Relaxed structures: Im-3m Mo(110) on Pnma YAlO3(001)

6 cells of Mo(110) on 1 of YAlO3(001), with [1-1-1] along [100]; the film is strained by −2.7% and −4.6% in the plane and +2.5% along its normal. The learned potential PET-MAD placed the film on the substrate, for up to three pairs of terminations. DFT then relaxed up to 6 Å on each side of the interface, with the rest of the substrate held and the rest of the film rigid, and the same atoms of each slab alone.

The interface (14 Al, 36 Mo, 42 O and 14 Y atoms), relaxed in r2SCAN+rVV10:
106
Lattice="5.3082 0 0 0 7.3587 0 0 0 44.8" pbc="T T F"
O 1.717 0.129 7.113
O 1.718 3.551 7.111
O 0.017 5.519 7.653
Y 2.765 1.843 7.949
Y 2.428 5.521 7.919
O 5.098 1.84 8.145
Al 0.158 3.725 8.075
Al 0.158 7.313 8.076
O 3.788 3.954 9.038
O 3.788 7.083 9.04
O 1.081 3.957 9.629
O 1.083 7.078 9.627
O 2.512 1.839 10.16
Y 5.016 5.519 10.506
Al 2.664 0.001 10.592
Y 0.253 1.84 10.647
Al 2.664 3.677 10.593
O 2.791 5.518 11.018
O 4.205 0.337 11.664
O 4.205 3.342 11.664
O 1.565 0.328 12.135
O 1.565 3.351 12.135
O 0.111 5.519 12.75
Y 2.93 1.84 13.118
Al 0 0 13.179
Al 0 3.679 13.179
Y 2.378 5.519 13.24
O 5.197 1.84 13.609
O 3.752 4.001 14.245
O 3.752 7.037 14.245
O 1.098 4.001 14.697
O 1.098 7.037 14.697
O 2.543 1.84 15.334
Y 5.032 5.519 15.702
Al 2.654 0 15.763
Y 0.276 1.84 15.824
Al 2.654 3.679 15.763
O 2.765 5.519 16.193
O 4.21 0.322 16.829
O 4.21 3.357 16.829
O 1.556 0.322 17.281
O 1.556 3.357 17.281
O 0.111 5.519 17.918
Al 0 0 18.347
Y 2.93 1.84 18.286
Al 0 3.679 18.347
Y 2.378 5.519 18.408
O 5.197 1.84 18.777
O 3.74 3.993 19.388
O 3.75 7.048 19.411
O 1.096 3.992 19.869
O 1.092 7.042 19.878
O 2.521 1.835 20.504
Y 5.025 5.508 20.847
Al 2.653 0.012 20.946
Al 2.658 3.662 20.932
Y 0.272 1.824 20.988
O 2.765 5.516 21.315
O 4.24 3.356 21.919
O 4.197 0.317 22.005
O 1.547 0.322 22.517
O 1.55 3.365 22.507
O 0.144 5.527 23.069
Al 5.252 3.689 23.465
Y 2.4 5.528 23.521
Al 5.248 7.351 23.504
Y 2.878 1.86 23.618
O 5.208 1.839 23.993
O 3.68 3.962 24.324
O 3.658 7.095 24.56
Mo 0.339 1.922 26.156
Mo 3.868 4.274 26.351
Mo 2.044 6.786 26.352
Mo 4.76 6.821 26.383
Mo 1.201 4.333 26.494
Mo 2.905 1.901 26.651
Mo 1.208 0.621 28.676
Mo 3.901 0.625 28.677
Mo 2.098 3.085 28.702
Mo 4.776 3.083 28.71
Mo 0.34 5.531 28.67
Mo 3.006 5.549 28.69
Mo 2.993 1.85 30.987
Mo 0.346 1.857 30.979
Mo 1.231 4.318 30.998
Mo 3.881 4.299 30.971
Mo 2.114 6.76 30.974
Mo 4.768 6.755 30.974
Mo 1.229 0.625 33.269
Mo 3.884 0.625 33.269
Mo 2.114 3.078 33.269
Mo 4.768 3.078 33.269
Mo 0.345 5.53 33.269
Mo 2.999 5.53 33.269
Mo 0.348 1.85 35.545
Mo 3.003 1.85 35.545
Mo 1.233 4.303 35.545
Mo 3.887 4.303 35.545
Mo 2.118 6.756 35.545
Mo 4.772 6.756 35.545
Mo 1.233 0.628 37.768
Mo 3.887 0.628 37.768
Mo 2.118 3.081 37.768
Mo 4.772 3.081 37.768
Mo 0.349 5.534 37.768
Mo 3.003 5.534 37.768

The slab of Pnma YAlO3(001) alone (14 Al, 42 O and 14 Y atoms), relaxed in r2SCAN+rVV10:
70
Lattice="5.3082 0 0 0 7.3587 0 0 0 30.72" pbc="T T F"
O 1.717 0.129 6.71
O 1.718 3.551 6.708
O 0.017 5.519 7.25
Y 2.765 1.843 7.545
Y 2.428 5.521 7.516
O 5.098 1.84 7.742
Al 0.158 3.725 7.672
Al 0.158 7.313 7.673
O 3.788 3.954 8.634
O 3.788 7.083 8.637
O 1.081 3.957 9.226
O 1.083 7.078 9.224
O 2.512 1.839 9.757
Y 5.016 5.519 10.103
Al 2.664 0.001 10.189
Y 0.253 1.84 10.243
Al 2.664 3.677 10.189
O 2.791 5.518 10.615
O 4.205 0.337 11.261
O 4.205 3.342 11.261
O 1.565 0.328 11.732
O 1.565 3.351 11.732
O 0.111 5.519 12.347
Y 2.93 1.84 12.715
Al 0 0 12.776
Al 0 3.679 12.776
Y 2.378 5.519 12.837
O 5.197 1.84 13.205
O 3.752 4.001 13.842
O 3.752 7.037 13.842
O 1.098 4.001 14.294
O 1.098 7.037 14.294
O 2.543 1.84 14.931
Y 5.032 5.519 15.299
Al 2.654 0 15.36
Y 0.276 1.84 15.421
Al 2.654 3.679 15.36
O 2.765 5.519 15.789
O 4.21 0.322 16.426
O 4.21 3.357 16.426
O 1.556 0.322 16.878
O 1.556 3.357 16.878
O 0.111 5.519 17.515
Al 0 0 17.944
Y 2.93 1.84 17.883
Al 0 3.679 17.944
Y 2.378 5.519 18.005
O 5.197 1.84 18.373
O 3.745 4.009 18.998
O 3.745 7.029 18.998
O 1.101 4.011 19.469
O 1.101 7.028 19.469
O 2.521 1.84 20.115
Al 2.645 -0.001 20.536
Al 2.645 3.681 20.536
Y 5.05 5.519 20.474
Y 0.292 1.84 20.606
O 2.79 5.52 20.971
O 4.226 0.28 21.497
O 4.227 3.4 21.497
O 1.521 0.276 22.095
O 1.521 3.404 22.095
Al 5.147 0.048 23.046
Al 5.146 3.633 23.046
O 0.202 5.52 22.97
Y 2.868 1.84 23.233
Y 2.543 5.519 23.184
O 5.298 1.84 23.484
O 3.596 3.809 24.011
O 3.596 7.231 24.011

The strained slab of Im-3m Mo(110) alone (36 Mo atoms), relaxed in r2SCAN+rVV10:
36
Lattice="5.3082 0 0 0 7.3587 0 0 0 25.6" pbc="T T F"
Mo 0.338 1.844 7.125
Mo 2.992 1.844 7.125
Mo 1.223 4.297 7.125
Mo 3.877 4.297 7.125
Mo 2.107 6.75 7.125
Mo 4.761 6.75 7.125
Mo 1.223 0.617 9.351
Mo 3.877 0.617 9.351
Mo 2.108 3.07 9.351
Mo 4.762 3.07 9.351
Mo 0.339 5.523 9.351
Mo 2.993 5.523 9.351
Mo 0.338 1.843 11.638
Mo 2.992 1.843 11.638
Mo 1.223 4.296 11.638
Mo 3.877 4.296 11.638
Mo 2.108 6.749 11.638
Mo 4.762 6.749 11.638
Mo 1.222 0.616 13.934
Mo 3.876 0.616 13.934
Mo 2.107 3.069 13.934
Mo 4.761 3.069 13.934
Mo 0.337 5.522 13.934
Mo 2.991 5.522 13.934
Mo 0.341 1.841 16.21
Mo 2.995 1.841 16.21
Mo 1.226 4.294 16.21
Mo 3.88 4.294 16.21
Mo 2.11 6.747 16.21
Mo 4.764 6.747 16.21
Mo 1.226 0.62 18.433
Mo 3.88 0.62 18.433
Mo 2.11 3.073 18.433
Mo 4.764 3.073 18.433
Mo 0.341 5.526 18.433
Mo 2.995 5.526 18.433

The interface (14 Al, 36 Mo, 42 O and 14 Y atoms), relaxed in r2SCAN+rVV10:
106
Lattice="5.3082 0 0 0 7.3587 0 0 0 44.8" pbc="T T F"
O 3.392 0.106 7.078
O 1.704 3.605 7.166
O 0.145 5.619 7.678
Y 2.457 5.644 8.005
Y 2.761 1.975 8.064
Al 0.192 3.791 8.149
Al 4.95 7.308 8.106
O 5.194 1.831 8.272
O 3.8 3.99 9.035
O 3.868 6.945 9.46
O 1.193 7.127 9.492
O 1.087 3.94 9.732
O 2.57 1.857 10.292
Y 0.251 1.824 10.72
Al 2.662 3.687 10.733
Y 5.096 5.529 10.667
Al 2.661 7.352 10.739
O 2.75 5.495 11.181
O 4.232 3.365 11.76
O 4.185 0.361 11.859
O 1.52 0.319 12.204
O 1.568 3.343 12.267
O 0.111 5.519 12.885
Al 0 0 13.315
Y 2.93 1.84 13.254
Al 0 3.679 13.315
Y 2.378 5.519 13.376
O 5.197 1.84 13.744
O 3.752 4.001 14.381
O 3.752 7.037 14.381
O 1.098 4.001 14.832
O 1.098 7.037 14.832
O 2.543 1.84 15.469
Y 5.032 5.519 15.838
Al 2.654 0 15.899
Al 2.654 3.679 15.899
Y 0.276 1.84 15.96
O 2.765 5.519 16.328
O 4.21 0.322 16.965
O 4.21 3.357 16.965
O 1.556 0.322 17.416
O 1.556 3.357 17.416
O 0.111 5.519 18.053
Y 2.93 1.84 18.422
Al 0 0 18.483
Al 0 3.679 18.483
Y 2.378 5.519 18.544
O 5.197 1.84 18.912
O 3.751 3.998 19.544
O 3.758 7.051 19.561
O 1.096 3.994 20.003
O 1.096 7.04 19.997
O 2.538 1.85 20.637
Y 5.031 5.508 20.986
Al 2.648 0.01 21.069
Y 0.268 1.854 21.126
Al 2.655 3.684 21.072
O 2.77 5.526 21.467
O 4.21 3.353 22.13
O 4.181 0.342 22.207
O 1.557 0.348 22.558
O 1.545 3.398 22.616
O 0.061 5.527 23.18
Al 0.07 0.008 23.599
Y 2.914 1.888 23.637
Al 5.28 3.715 23.676
Y 2.443 5.513 23.712
O 5.249 1.841 24.17
O 3.683 3.895 24.664
O 1.136 6.887 25.029
Mo 4.795 0.293 26.403
Mo 0.487 2.786 26.396
Mo 2.296 0.353 26.518
Mo 2.987 2.839 26.521
Mo 3.931 5.188 26.511
Mo 1.241 5.267 26.523
Mo 1.279 1.57 28.73
Mo 3.98 1.585 28.738
Mo 4.849 4.03 28.735
Mo 3.055 6.492 28.742
Mo 2.191 4.015 28.764
Mo 0.399 6.483 28.753
Mo 2.178 0.36 31.033
Mo 4.83 0.357 31.037
Mo 0.413 2.804 31.042
Mo 3.068 2.808 31.031
Mo 1.294 5.263 31.041
Mo 3.951 5.262 31.047
Mo 1.294 1.583 33.329
Mo 3.948 1.583 33.329
Mo 2.178 4.036 33.329
Mo 4.832 4.036 33.329
Mo 0.409 6.489 33.329
Mo 3.063 6.489 33.329
Mo 2.182 0.356 35.605
Mo 4.836 0.356 35.605
Mo 0.413 2.809 35.605
Mo 3.067 2.809 35.605
Mo 1.297 5.261 35.605
Mo 3.951 5.261 35.605
Mo 1.298 1.587 37.828
Mo 3.952 1.587 37.828
Mo 2.182 4.04 37.828
Mo 4.836 4.04 37.828
Mo 0.413 6.493 37.828
Mo 3.067 6.493 37.828

The slab of Pnma YAlO3(001) alone (14 Al, 42 O and 14 Y atoms), relaxed in r2SCAN+rVV10:
70
Lattice="5.3082 0 0 0 7.3587 0 0 0 30.72" pbc="T T F"
O 3.392 0.106 6.54
O 1.704 3.605 6.628
O 0.145 5.619 7.14
Y 2.761 1.975 7.526
Y 2.457 5.644 7.467
Al 0.192 3.791 7.611
Al 4.95 7.308 7.568
O 5.194 1.831 7.734
O 3.8 3.99 8.497
O 3.868 6.945 8.922
O 1.193 7.127 8.954
O 1.087 3.94 9.193
O 2.57 1.857 9.754
Y 5.096 5.529 10.129
Y 0.251 1.824 10.181
Al 2.662 3.687 10.195
Al 2.661 7.352 10.201
O 2.75 5.495 10.643
O 4.232 3.365 11.222
O 4.185 0.361 11.321
O 1.52 0.319 11.665
O 1.568 3.343 11.729
O 0.111 5.519 12.347
Y 2.93 1.84 12.716
Al 0 0 12.777
Al 0 3.679 12.777
Y 2.378 5.519 12.838
O 5.197 1.84 13.206
O 3.752 4.001 13.843
O 3.752 7.037 13.843
O 1.098 4.001 14.294
O 1.098 7.037 14.294
O 2.543 1.84 14.931
Y 5.032 5.519 15.3
Al 2.654 0 15.361
Y 0.276 1.84 15.422
Al 2.654 3.679 15.361
O 2.765 5.519 15.79
O 4.21 0.322 16.427
O 4.21 3.357 16.427
O 1.556 0.322 16.878
O 1.556 3.357 16.878
O 0.111 5.519 17.515
Al 0 0 17.945
Y 2.93 1.84 17.884
Al 0 3.679 17.945
Y 2.378 5.519 18.006
O 5.197 1.84 18.374
O 3.744 4.019 19.004
O 3.786 7.04 19.064
O 1.118 6.999 19.41
O 1.074 3.991 19.511
O 2.561 1.865 20.087
Al 2.648 0.006 20.525
Al 2.647 3.671 20.527
Y 5.055 5.54 20.548
Y 0.204 1.825 20.585
O 2.733 5.5 20.979
O 4.216 3.413 21.539
O 4.116 0.232 21.765
O 1.44 0.421 21.797
O 1.507 3.372 22.243
O 0.093 5.529 22.988
Al 5.12 3.556 23.115
Al 0.374 0.041 23.155
Y 2.57 5.366 23.207
Y 2.861 1.708 23.258
O 5.17 1.724 23.589
O 3.616 3.733 24.103
O 1.929 7.235 24.168
